Relaxed structures from a DFT study of a free-standing 3.99 nm thick (110) film of CoAl (Pm-3m); 20 atomic layers

They can include metastable forms, forms that only their symmetry keeps from distorting, and reference structures, such as a clean host or a free molecule. Many lattices were held, and may come from another functional.

A film (20 Al and 20 Co atoms), relaxed in PBEsol:
40
Lattice="2.8232 0 0 0 3.9926 0 0 0 52.9" pbc="T T F"
Al 1.412 0 7.378
Co 0 1.996 7.575
Co 0 0 9.499
Al 1.412 1.996 9.478
Al 1.412 0 11.468
Co 0 1.996 11.492
Co 0 0 13.48
Al 1.412 1.996 13.471
Al 1.412 0 15.47
Co 0 1.996 15.472
Co 0 0 17.467
Al 1.412 1.996 17.466
Al 1.412 0 19.462
Co 0 1.996 19.463
Co 0 0 21.459
Al 1.412 1.996 21.459
Al 1.412 0 23.456
Co 0 1.996 23.456
Co 0 0 25.452
Al 1.412 1.996 25.452
Al 1.412 0 27.448
Co 0 1.996 27.448
Co 0 0 29.444
Al 1.412 1.996 29.444
Al 1.412 0 31.441
Co 0 1.996 31.441
Co 0 0 33.437
Al 1.412 1.996 33.438
Al 1.412 0 35.434
Co 0 1.996 35.433
Co 0 0 37.428
Al 1.412 1.996 37.43
Al 1.412 0 39.429
Co 0 1.996 39.42
Co 0 0 41.408
Al 1.412 1.996 41.432
Al 1.412 0 43.422
Co 0 1.996 43.401
Co 0 0 45.325
Al 1.412 1.996 45.522
